Relaxed point defects in Sr3ZnON2 (P4/mmm)

Each is one defect in a periodic cell, named by the atoms that it adds and removes. Nearby atoms may have rearranged, and its site needn't be the most stable one. Unless it was free, the lattice is the bulk crystal's, which may come from another functional.

Zn in place of one N atom (N15O8Sr24Zn9, charge -3), loosely relaxed in r2SCAN:
56
Lattice="-7.6037 -7.6037 0 7.6037 -7.6037 0 0 -7.6037 8.9087" pbc="T T T"
O -1.959 -9.544 0.042
O -1.959 -5.667 0.042
O 1.949 -9.577 0.068
O 1.948 -5.635 0.068
Sr -0.008 -7.606 0.159
Sr -2.065 -13.155 2.379
Sr 1.956 -13.236 2.413
Sr 5.535 -9.66 2.379
Sr -5.643 -9.577 2.412
N -0.042 -11.37 2.536
Sr -1.924 -9.479 2.476
Sr 1.855 -9.505 2.474
N 3.718 -7.605 2.529
Sr -1.92 -5.732 2.476
Sr 1.851 -5.707 2.474
N -0.04 -3.838 2.536
N -3.852 -11.385 2.631
N 3.751 -11.432 2.631
N -3.777 -7.604 2.558
N -0.041 -7.606 2.684
Zn -0.189 -15.21 2.803
Zn -0.007 -18.846 4.406
Zn -3.651 -15.209 4.39
Zn 3.567 -15.209 4.427
Zn -0.01 -11.569 4.405
Zn -3.835 -11.394 4.465
Zn 3.769 -11.42 4.465
Zn 0.009 -7.604 4.486
Zn 0.262 -15.209 4.92
N 0.006 -19.039 6.269
N -3.827 -15.21 6.256
N 3.846 -15.21 6.283
N -3.791 -11.421 6.283
N 0.006 -11.382 6.268
N 3.811 -11.39 6.283
N 0.009 -7.603 6.299
Sr -1.827 -17.037 6.426
Sr -1.83 -13.382 6.425
Sr -5.687 -13.303 6.387
Sr 5.688 -13.294 6.385
Sr -1.911 -9.519 6.385
Sr 1.912 -9.509 6.388
Sr 1.883 -17.102 6.512
Sr 1.887 -13.316 6.511
N 0.049 -15.208 6.783
Sr -0.026 -7.605 8.7
O -5.698 -13.302 8.826
O 5.647 -13.254 8.819
Sr -3.817 -11.445 8.843
Sr 3.789 -11.371 8.843
O -1.96 -9.561 8.819
O 1.909 -9.514 8.825
Sr -0.017 -18.999 8.883
Sr -3.804 -15.209 8.874
Sr 3.776 -15.208 8.889
Sr -0.018 -11.416 8.882

Zn in place of one N atom (N15O8Sr24Zn9, charge -2, atomic moments summing to 0.4 μB), relaxed in r2SCAN:
56
Lattice="-7.6037 -7.6037 0 7.6037 -7.6037 0 0 -7.6037 8.9087" pbc="T T T"
O -1.965 -9.549 0.048
O -1.969 -5.664 0.049
O 1.943 -9.554 0.053
Sr -0.033 -7.605 0.147
O 1.944 -5.657 0.056
Sr -2.03 -13.169 2.4
Sr 1.97 -13.191 2.406
Sr 5.57 -9.651 2.397
Sr -5.628 -9.623 2.405
N -0.026 -11.355 2.544
Sr -1.908 -9.489 2.471
Sr 1.867 -9.501 2.464
Sr -1.906 -5.721 2.471
Sr 1.868 -5.713 2.467
N -0.025 -3.856 2.542
N -3.83 -11.399 2.631
N 3.772 -11.418 2.631
N -3.818 -7.606 2.572
N 3.782 -7.608 2.566
Zn -0.061 -15.216 2.741
N -0.023 -7.606 2.67
Zn -0.014 -18.879 4.409
Zn -3.711 -15.211 4.415
Zn 3.662 -15.208 4.422
Zn -0.011 -11.535 4.412
Zn -3.824 -11.403 4.464
Zn 3.779 -11.412 4.464
Zn 0.009 -7.605 4.473
Zn 0.068 -15.2 4.913
N -0.005 -19.04 6.269
N -3.818 -15.208 6.26
N 3.813 -15.21 6.263
N -3.803 -11.413 6.281
N -0.003 -11.376 6.271
N 3.802 -11.4 6.281
N 0.002 -7.604 6.281
Sr -5.702 -13.291 6.392
Sr 5.687 -13.289 6.389
Sr -1.915 -9.525 6.39
Sr 1.903 -9.52 6.395
Sr -1.856 -17.066 6.466
Sr 1.857 -17.092 6.489
Sr -1.857 -13.348 6.467
Sr 1.862 -13.324 6.492
N 0.015 -15.207 6.761
Sr -0.022 -7.604 8.681
O -5.689 -13.291 8.831
O 5.655 -13.268 8.829
Sr -3.817 -11.413 8.846
Sr 3.79 -11.401 8.846
O -1.953 -9.546 8.828
O 1.917 -9.526 8.833
Sr -0.011 -19.002 8.882
Sr -3.826 -15.212 8.883
Sr 3.795 -15.207 8.889
Sr -0.015 -11.412 8.882

Zn in place of one N atom (N15O8Sr24Zn9, charge +2, atomic moments summing to 0.6 μB), loosely relaxed in r2SCAN:
56
Lattice="-7.6037 -7.6037 0 7.6037 -7.6037 0 0 -7.6037 8.9087" pbc="T T T"
O -1.929 -9.539 0.047
O 1.927 -9.533 0.047
Sr -0.004 -7.602 0.103
O -1.936 -5.675 0.054
O 1.933 -5.677 0.052
Sr -2.058 -13.154 2.398
Sr 2.046 -13.151 2.395
Sr -5.527 -9.681 2.391
Sr 5.519 -9.677 2.393
Sr -1.887 -9.49 2.457
Sr 1.877 -9.49 2.456
Sr -1.894 -5.724 2.456
Sr 1.887 -5.726 2.457
Zn 0.002 -15.261 2.586
N -0.009 -11.498 2.628
N -3.797 -11.417 2.631
N 3.785 -11.414 2.632
N -3.92 -7.606 2.62
N -0.014 -7.6 2.614
N 3.889 -7.607 2.621
N -0.008 -3.69 2.624
Zn 0.001 -7.607 4.42
Zn 0 -18.932 4.456
Zn -3.722 -15.207 4.454
Zn 3.73 -15.208 4.452
Zn 0 -11.479 4.462
Zn -3.794 -11.411 4.47
Zn 3.794 -11.412 4.47
Zn -0.021 -15.169 4.814
N 0.021 -7.608 6.219
N 0.005 -18.994 6.276
N -3.775 -15.204 6.275
N 3.799 -15.207 6.273
N -3.797 -11.403 6.279
N 0.007 -11.422 6.283
N 3.813 -11.408 6.28
Sr -5.685 -13.291 6.398
Sr 5.693 -13.294 6.397
Sr -1.911 -9.519 6.401
Sr 1.923 -9.52 6.401
Sr -1.914 -17.124 6.525
Sr 1.92 -17.122 6.521
Sr -1.919 -13.28 6.539
Sr 1.927 -13.286 6.532
N 0.014 -15.207 6.568
Sr -0.006 -7.588 8.592
Sr 0.007 -19.037 8.898
Sr -3.837 -15.21 8.899
Sr 3.843 -15.207 8.896
O -5.707 -13.308 8.86
O 5.71 -13.307 8.862
Sr -3.811 -11.409 8.852
Sr 0.003 -11.359 8.902
Sr 3.806 -11.41 8.852
O -1.919 -9.519 8.861
O 1.921 -9.521 8.86

N in place of one O atom (N33O15Sr48Zn16, charge -1), relaxed in r2SCAN:
112
Lattice="7.6037 7.6037 -8.9087 7.6037 -7.6037 -8.9087 -7.6037 7.6037 -8.9087" pbc="T T T"
Sr 5.705 5.704 -24.283
N 7.582 7.583 -24.074
Zn 7.592 7.592 -22.251
N 3.823 3.823 -20.468
N 7.607 3.8 -20.442
N 11.402 3.801 -20.442
N 3.8 7.607 -20.442
N 3.8 11.402 -20.442
Sr 5.701 5.702 -20.26
Sr 0.04 0.042 -17.817
Sr 3.762 0.041 -17.816
Sr 11.411 0.001 -17.816
N 1.901 1.9 -17.818
O 5.755 1.9 -17.818
O 9.504 1.902 -17.816
O 13.254 1.902 -17.816
Sr 0.041 3.76 -17.816
Sr 3.761 3.761 -17.816
Sr 7.597 3.801 -17.816
O 5.731 5.732 -17.817
O 9.504 5.699 -17.817
O 1.899 5.755 -17.817
Sr 3.8 7.598 -17.816
O 1.9 9.505 -17.817
O 5.699 9.504 -17.817
O 1.902 13.255 -17.817
Sr 1.901 -1.891 -15.37
Sr 5.701 -1.899 -15.375
Sr 9.505 -1.901 -15.37
Sr -1.891 1.901 -15.369
Sr 5.693 1.901 -15.37
Sr 9.505 1.901 -15.372
Sr -1.9 5.702 -15.374
Sr 1.901 5.693 -15.369
Sr 5.702 5.702 -15.374
Sr -1.901 9.505 -15.371
Sr 1.901 9.505 -15.372
Sr 1.901 1.901 -15.341
N 3.823 -0.022 -15.165
N 7.607 0.002 -15.191
N 11.403 0.002 -15.19
N -0.022 3.824 -15.165
N 3.823 3.824 -15.165
N 7.608 3.8 -15.191
N 11.402 3.801 -15.191
N 0.002 7.608 -15.191
N 3.801 7.607 -15.19
N 0.002 11.402 -15.19
N 3.801 11.403 -15.19
Zn 7.604 0 -13.362
Zn 11.405 0 -13.362
Zn 7.604 3.802 -13.362
Zn 0 7.604 -13.362
Zn 3.802 7.604 -13.362
Zn 7.592 7.592 -13.382
Zn 0.001 11.406 -13.362
Zn 3.814 -0.012 -13.342
Zn -0.012 3.814 -13.342
Zn 3.814 3.814 -13.342
N 7.582 -3.78 -11.56
N -3.78 7.582 -11.56
N 7.582 7.582 -11.559
N 0.002 0.002 -11.514
N 3.799 0.002 -11.514
N 7.605 0.004 -11.534
N 0.002 3.8 -11.513
N 3.799 3.8 -11.514
N 7.605 3.798 -11.534
N 0.004 7.605 -11.534
N 3.798 7.605 -11.533
Sr 1.901 -1.9 -11.354
Sr 5.704 -1.901 -11.351
Sr 9.504 -1.91 -11.356
Sr -1.901 1.901 -11.354
Sr 1.901 1.901 -11.363
Sr 5.702 1.901 -11.354
Sr 9.505 1.901 -11.353
Sr -1.903 5.705 -11.352
Sr 1.901 5.703 -11.354
Sr 5.704 5.705 -11.351
Sr -1.91 9.505 -11.357
Sr 1.901 9.505 -11.353
Sr 3.808 -3.802 -8.908
O 5.675 -1.873 -8.908
Sr 0.001 0.001 -8.908
Sr 3.802 0.001 -8.908
Sr 7.604 -0.006 -8.908
O 1.901 1.901 -8.908
O 5.707 1.901 -8.908
Sr -3.803 3.808 -8.908
Sr 0.001 3.801 -8.908
Sr 3.8 3.801 -8.908
Sr 7.604 3.808 -8.908
O -1.873 5.674 -8.909
O 1.901 5.707 -8.908
O 5.674 5.675 -8.908
Sr -0.007 7.604 -8.908
Sr 1.901 -1.9 -6.462
Sr -1.9 1.901 -6.462
Sr 1.901 1.901 -6.453
N 0.003 0.002 -6.302
N 3.8 0.003 -6.302
N 0.003 3.8 -6.302
N 3.8 3.8 -6.302
Zn 3.801 -3.802 -4.453
Zn 3.813 -0.012 -4.474
Zn -3.802 3.802 -4.453
Zn -0.012 3.814 -4.474
Zn 3.814 3.814 -4.473
Sr 1.9 1.901 -2.478
Sr 1.901 -1.891 -2.448
Sr -1.891 1.901 -2.447
